Relaxed point defects in Mg2In2SeS4 (P-3m1)

Each is one defect in a periodic cell, named by the atoms that it adds and removes. Nearby atoms may have rearranged, and its site needn't be the most stable one. Unless it was free, the lattice is the bulk crystal's, which may come from another functional.

F in place of one S atom (FIn14Mg14S27Se7, charge -1), relaxed in r2SCAN+rVV10:
63
Lattice="7.7773 6.7353 0 -1.9443 10.103 0 0 0 15.7498" pbc="T T T"
Se 1.975 3.391 0.06
Se 5.805 10.12 0.057
Se 5.833 16.815 0.057
Mg 0.004 2.245 1.646
Mg 1.956 5.632 1.588
Mg 5.814 5.609 1.584
Mg 0.015 8.966 1.584
Mg 3.872 8.977 1.586
Mg 1.96 12.33 1.583
Mg 5.843 12.366 1.585
S 3.894 4.482 2.849
S 3.895 11.229 2.849
S 5.829 14.593 2.845
S 0.008 4.503 2.874
S 1.948 7.857 2.859
S 5.823 7.853 2.874
S 0.014 11.213 2.874
In 3.899 4.49 5.228
In 1.945 7.854 5.242
In 3.886 11.227 5.228
In 5.835 14.583 5.224
In 0.008 4.488 5.258
In 5.832 7.858 5.257
In 0.002 11.22 5.257
S 0 2.244 6.365
S 1.96 5.614 6.36
S 5.839 5.604 6.354
S -0.006 8.964 6.357
S 3.877 8.991 6.358
S 5.826 12.347 6.354
S 1.95 12.354 6.355
S 0 4.54 9.279
S 5.773 7.823 9.266
S 0.076 11.188 9.253
S 3.886 4.479 9.428
S 1.938 7.852 9.443
S 3.91 11.227 9.43
S 5.826 14.602 9.431
In 1.878 5.571 10.478
In 5.82 5.686 10.479
In 3.946 8.943 10.474
In -0.004 9.057 10.478
In 1.893 12.305 10.476
In 5.903 12.325 10.482
In 0.008 2.22 10.874
S 1.875 5.553 12.891
S 5.894 5.697 12.889
S 3.97 8.954 12.888
S -0.026 9.075 12.891
S 5.871 12.258 12.892
S 1.846 12.372 12.887
F 0.004 2.259 13.675
Mg 3.914 4.546 14.102
Mg 1.939 7.863 14.105
Mg 3.829 11.226 14.1
Mg 5.861 14.55 14.103
Mg -0.002 4.302 14.193
Mg 5.996 7.956 14.192
Mg -0.175 11.337 14.185
Se 0.008 6.728 15.744
Se 3.898 6.751 15.742
Se 1.929 10.1 15.739
Se 3.89 13.471 15.72

F in place of one S atom (FIn14Mg14S27Se7, atomic moments summing to 0.6 μB), loosely relaxed in r2SCAN+rVV10:
63
Lattice="7.7773 6.7353 0 -1.9443 10.103 0 0 0 15.7498" pbc="T T T"
Se 0 0.003 0
Se 1.951 3.378 0.004
Se 5.827 10.111 0.005
Mg 0.004 2.248 1.632
Mg 1.952 5.634 1.579
Mg 5.812 5.612 1.581
Mg 0.017 8.966 1.577
Mg 3.875 8.979 1.579
Mg 1.96 12.33 1.579
Mg 5.846 12.37 1.579
S 0.007 4.503 2.844
S 3.885 4.478 2.832
S 1.95 7.859 2.85
S 5.826 7.856 2.843
S 0.012 11.215 2.842
S 3.904 11.227 2.833
S 5.83 14.603 2.83
In 0.007 4.487 5.226
In 3.885 4.489 5.214
In 1.947 7.852 5.233
In 5.835 7.855 5.225
In -0.002 11.221 5.224
In 3.895 11.218 5.215
In 5.839 14.596 5.213
S -0.002 2.245 6.345
S 5.829 5.607 6.339
S 0.001 8.978 6.35
S 1.947 12.344 6.335
S 5.834 12.353 6.337
S 1.946 5.611 6.355
S 3.889 8.981 6.35
S 0.003 4.469 9.386
S 3.895 4.489 9.388
S 1.941 7.851 9.401
S 5.839 7.858 9.373
S -0.001 11.221 9.367
S 3.886 11.22 9.389
S 5.832 14.581 9.388
In 1.929 5.596 10.496
In 5.832 5.629 10.49
In -0.007 8.997 10.493
In 3.903 8.966 10.494
In 1.927 12.335 10.488
In 5.847 12.333 10.493
In 0.002 2.228 10.71
S 1.88 5.562 12.889
S 5.9 5.691 12.882
S 3.96 8.96 12.887
S -0.023 9.07 12.886
S 5.859 12.258 12.885
S 1.85 12.384 12.88
F 0.001 2.269 13.395
Mg 3.916 4.552 14.124
Mg 1.938 7.864 14.139
Mg 3.827 11.23 14.126
Mg 5.863 14.549 14.125
Mg -0.003 4.3 14.158
Mg 5.983 7.953 14.171
Mg -0.156 11.33 14.168
Se 0.005 6.734 15.73
Se 3.896 6.747 15.729
Se 1.934 10.106 15.728
Se 3.89 13.475 15.713

F in place of one S atom (FIn32Mg32S63Se16, charge +1), loosely relaxed in r2SCAN+rVV10:
144
Lattice="15.5546 0 0 7.7773 13.4707 0 0 0 15.7498" pbc="T T T"
Se 19.373 13.434 0.045
Mg 3.901 2.234 1.584
Mg 7.77 2.24 1.594
Mg 11.641 2.235 1.612
Mg 15.562 2.25 1.607
Mg 5.834 5.617 1.587
Mg 9.719 5.611 1.588
Mg 13.614 5.622 1.585
Mg 17.498 5.636 1.587
Mg 7.776 8.981 1.588
Mg 11.669 8.982 1.586
Mg 15.543 8.977 1.585
Mg 19.436 8.983 1.595
Mg 13.591 12.347 1.579
Mg 17.447 12.323 1.629
Mg 21.366 12.335 1.61
Mg 9.729 12.35 1.581
S 1.945 1.123 2.829
S 5.83 1.115 2.845
S 13.61 1.124 2.829
S 3.877 4.485 2.822
S 7.775 4.488 2.839
S 11.678 4.483 2.827
S 15.557 4.495 2.828
S 5.83 7.862 2.84
S 9.722 7.858 2.832
S 13.606 7.857 2.841
S 17.49 7.868 2.848
S 7.776 11.242 2.826
S 11.659 11.224 2.839
S 9.7 1.112 2.861
S 15.519 11.212 2.855
S 19.422 11.219 2.861
In 1.939 1.124 5.214
In 5.826 1.122 5.225
In 9.71 1.113 5.241
In 13.598 1.117 5.214
In 3.879 4.488 5.208
In 7.772 4.486 5.22
In 11.667 4.486 5.215
In 15.551 4.489 5.214
In 5.826 7.859 5.221
In 9.722 7.858 5.214
In 13.605 7.857 5.222
In 17.493 7.858 5.228
In 7.774 11.231 5.214
In 11.66 11.224 5.22
In 15.55 11.224 5.234
In 19.429 11.224 5.241
S 3.877 2.248 6.347
S 11.665 2.244 6.35
S 15.545 2.242 6.335
S 5.823 5.61 6.337
S 9.723 5.611 6.337
S 13.611 5.607 6.347
S 17.493 5.606 6.347
S 7.777 8.985 6.337
S 11.662 8.98 6.35
S 9.716 12.354 6.345
S 21.386 12.351 6.35
S 7.769 2.246 6.357
S 15.548 8.977 6.354
S 19.44 8.978 6.358
S 13.601 12.348 6.351
S 17.488 12.344 6.375
S 5.855 1.124 9.371
S 9.758 1.129 9.39
S 3.917 4.509 9.368
S 7.789 4.492 9.361
S 11.672 4.49 9.386
S 5.841 7.869 9.361
S 9.733 7.861 9.367
S 13.621 7.854 9.377
S 17.513 7.875 9.375
S 7.779 11.227 9.384
S 11.672 11.23 9.373
S 15.567 11.233 9.382
S 19.465 11.255 9.388
S 1.941 1.154 9.494
S 15.585 4.46 9.508
S 13.708 1.178 9.585
In 3.959 2.28 10.511
In 7.798 2.256 10.501
In 5.865 5.632 10.498
In 9.717 5.622 10.499
In 13.592 5.635 10.515
In 17.566 5.656 10.518
In 7.787 8.97 10.498
In 11.673 8.981 10.502
In 15.564 8.989 10.511
In 19.464 8.996 10.501
In 9.735 12.313 10.512
In 21.405 12.319 10.547
In 13.62 12.351 10.509
In 17.505 12.353 10.521
In 11.652 2.275 10.55
In 15.642 2.282 10.668
F 15.887 2.387 12.778
S 7.768 2.25 12.881
S 11.704 2.243 12.928
S 3.864 2.271 12.887
S 13.648 5.537 12.893
S 5.851 5.628 12.877
S 9.731 5.611 12.879
S 17.504 5.589 12.894
S 7.785 8.991 12.878
S 11.672 8.985 12.882
S 15.551 8.971 12.888
S 19.446 8.979 12.881
S 9.68 12.419 12.889
S 13.599 12.356 12.887
S 17.503 12.351 12.901
S 21.407 12.387 12.925
Mg 1.898 1.2 14.12
Mg 3.921 4.514 14.147
Mg 7.783 4.495 14.147
Mg 13.614 7.837 14.146
Mg 5.841 7.867 14.147
Mg 9.724 7.858 14.142
Mg 11.65 11.244 14.145
Mg 5.817 1.127 14.151
Mg 9.697 1.126 14.155
Mg 11.654 4.498 14.159
Mg 15.596 4.457 14.159
Mg 17.497 7.856 14.153
Mg 7.782 11.215 14.156
Mg 15.545 11.223 14.152
Mg 19.437 11.21 14.156
Mg 13.446 1.029 14.343
Se 3.859 0.014 15.726
Se 7.76 -0.001 15.741
Se 15.539 0.057 15.678
Se 13.65 3.331 15.678
Se 5.832 3.371 15.734
Se 9.727 3.359 15.746
Se 17.479 3.362 15.696
Se 3.891 6.741 15.735
Se 7.782 6.739 15.731
Se 11.671 6.728 15.732
Se 15.551 6.719 15.735
Se 9.718 10.111 15.731
Se 13.6 10.1 15.732
Se 17.488 10.095 15.744
Se 21.383 10.117 15.744

F in place of one S atom (FIn14Mg14S27Se7, charge +1), loosely relaxed in HSE06:
63
Lattice="7.7773 6.7353 0 -1.9443 10.103 0 0 0 15.7498" pbc="T T T"
Se 3.816 6.701 0.039
Mg 0.006 2.231 1.589
Mg 1.906 5.603 1.624
Mg 5.818 5.596 1.599
Mg 0.017 8.981 1.578
Mg 3.867 8.978 1.595
Mg 1.955 12.329 1.579
Mg 5.839 12.361 1.575
S -0.021 4.473 2.814
S 3.868 4.466 2.817
S 5.829 7.85 2.797
S 1.937 7.852 2.84
S 0.006 11.221 2.808
S 3.908 11.22 2.804
S 5.838 14.608 2.803
In 0.007 4.486 5.192
In 3.882 4.485 5.193
In 1.946 7.859 5.215
In 5.839 7.858 5.173
In -0.002 11.228 5.183
In 3.9 11.22 5.182
In 5.841 14.606 5.181
S -0.004 2.243 6.299
S 1.94 5.61 6.313
S 5.828 5.617 6.288
S -0.002 8.991 6.311
S 3.902 8.981 6.303
S 1.948 12.338 6.293
S 5.839 12.359 6.287
S 3.943 4.522 9.414
S 1.985 7.876 9.424
S 3.909 11.227 9.412
S 5.853 14.586 9.414
S 0.051 4.467 9.533
S 0.009 11.248 9.517
S 5.932 7.92 9.61
In 0.019 8.952 10.537
In 2 12.382 10.528
In 5.834 12.359 10.536
In 2.015 5.646 10.55
In 5.874 5.603 10.564
In 3.888 9.018 10.578
In 0.093 2.281 10.658
F 0.348 2.406 12.753
S 1.949 5.623 12.916
S 5.88 5.645 12.932
S 3.915 8.979 12.942
S -0.034 9.055 12.901
S 5.871 12.281 12.903
S 1.936 12.381 12.897
Mg -0.06 11.319 14.116
Mg 0.046 4.446 14.158
Mg 3.908 4.507 14.167
Mg 1.908 7.89 14.175
Mg 3.873 11.237 14.177
Mg 5.854 14.56 14.172
Mg 5.676 7.767 14.354
Se -0.004 0.05 15.661
Se 1.923 3.355 15.691
Se -0.006 6.735 15.736
Se 1.938 10.111 15.731
Se 5.88 10.072 15.663
Se 3.892 13.476 15.734

F in place of one S atom (FIn14Mg14S27Se7, atomic moments summing to 0.7 μB), loosely relaxed in HSE06:
63
Lattice="7.7773 6.7353 0 -1.9443 10.103 0 0 0 15.7498" pbc="T T T"
Se 1.959 3.379 0.007
Se 5.82 10.116 0.007
Se 5.832 16.833 0.003
Mg 0.004 2.247 1.608
Mg 1.955 5.636 1.563
Mg 5.812 5.61 1.567
Mg 0.02 8.961 1.561
Mg 3.872 8.977 1.564
Mg 1.96 12.327 1.569
Mg 5.848 12.37 1.568
S 0.012 4.499 2.82
S 3.885 4.478 2.81
S 1.951 7.857 2.834
S 5.827 7.857 2.819
S 0.007 11.211 2.817
S 3.907 11.224 2.81
S 5.831 14.605 2.809
In 0.001 4.488 5.194
In 3.899 4.483 5.183
In 1.946 7.857 5.207
In 5.833 7.854 5.193
In 0.008 11.223 5.192
In 3.889 11.229 5.184
In 5.832 14.585 5.182
S 0.002 2.241 6.3
S 1.953 5.604 6.303
S 5.836 5.609 6.303
S -0.013 8.979 6.304
S 3.891 8.99 6.305
S 1.947 12.349 6.309
S 5.83 12.347 6.306
S 0.001 4.483 9.423
S 3.889 4.487 9.432
S 1.944 7.848 9.446
S 5.823 7.852 9.416
S 0.008 11.218 9.405
S 3.889 11.224 9.429
S 5.836 14.586 9.434
In 1.927 5.597 10.533
In 5.829 5.624 10.522
In -0.001 8.998 10.528
In 3.898 8.973 10.528
In 1.93 12.334 10.521
In 5.846 12.337 10.526
In 0 2.231 10.702
S 1.88 5.561 12.915
S 5.898 5.697 12.904
S 3.962 8.96 12.911
S -0.028 9.07 12.91
S 5.865 12.259 12.908
S 1.846 12.382 12.903
F 0.001 2.27 13.416
Mg 3.917 4.55 14.136
Mg 3.828 11.233 14.134
Mg 5.858 14.55 14.139
Mg -0.003 4.299 14.179
Mg 1.937 7.865 14.151
Mg 5.985 7.956 14.191
Mg -0.159 11.329 14.187
Se 0.003 6.728 15.724
Se 3.898 6.748 15.724
Se 1.935 10.109 15.723
Se 3.888 13.472 15.715

F in place of one S atom (FIn14Mg14S27Se7, charge -1), relaxed in HSE06:
63
Lattice="7.7773 6.7353 0 -1.9443 10.103 0 0 0 15.7498" pbc="T T T"
Se 1.982 3.391 0.06
Se 5.799 10.126 0.056
Se 5.832 16.808 0.056
Mg 0.004 2.245 1.623
Mg 1.958 5.634 1.57
Mg 5.813 5.607 1.57
Mg 0.02 8.96 1.565
Mg 3.869 8.976 1.568
Mg 1.963 12.328 1.571
Mg 5.843 12.369 1.571
S 3.893 4.481 2.829
S 1.949 7.856 2.844
S 0.011 11.209 2.85
S 3.898 11.226 2.829
S 5.832 14.595 2.825
S 0.01 4.501 2.851
S 5.823 7.855 2.851
In 0.006 4.487 5.229
In 3.902 4.49 5.2
In 1.947 7.855 5.218
In 5.835 7.854 5.229
In 0.002 11.221 5.228
In 3.885 11.229 5.201
In 5.833 14.583 5.196
S 0 2.243 6.338
S 1.961 5.61 6.323
S 5.841 5.602 6.326
S -0.009 8.967 6.321
S 3.885 8.991 6.322
S 5.824 12.347 6.321
S 1.948 12.356 6.324
S -0.003 4.561 9.313
S 5.752 7.812 9.299
S 0.091 11.182 9.282
S 3.883 4.469 9.474
S 1.939 7.851 9.492
S 3.916 11.232 9.472
S 5.822 14.608 9.479
In 1.879 5.571 10.508
In 5.812 5.684 10.51
In 3.943 8.947 10.504
In -0.002 9.06 10.507
In 1.896 12.298 10.509
In 5.903 12.33 10.516
In 0.007 2.221 10.878
S 1.872 5.553 12.913
S 5.894 5.705 12.912
S 3.972 8.953 12.91
S -0.029 9.077 12.913
S 5.878 12.256 12.917
S 1.84 12.372 12.911
F 0.004 2.26 13.692
Mg 3.915 4.548 14.11
Mg 1.938 7.864 14.117
Mg 3.829 11.228 14.106
Mg 5.859 14.55 14.113
Mg -0.001 4.3 14.208
Mg 5.997 7.96 14.206
Mg -0.177 11.336 14.199
Se 0.006 6.724 15.738
Se 3.9 6.749 15.737
Se 1.931 10.105 15.734
Se 3.888 13.47 15.718
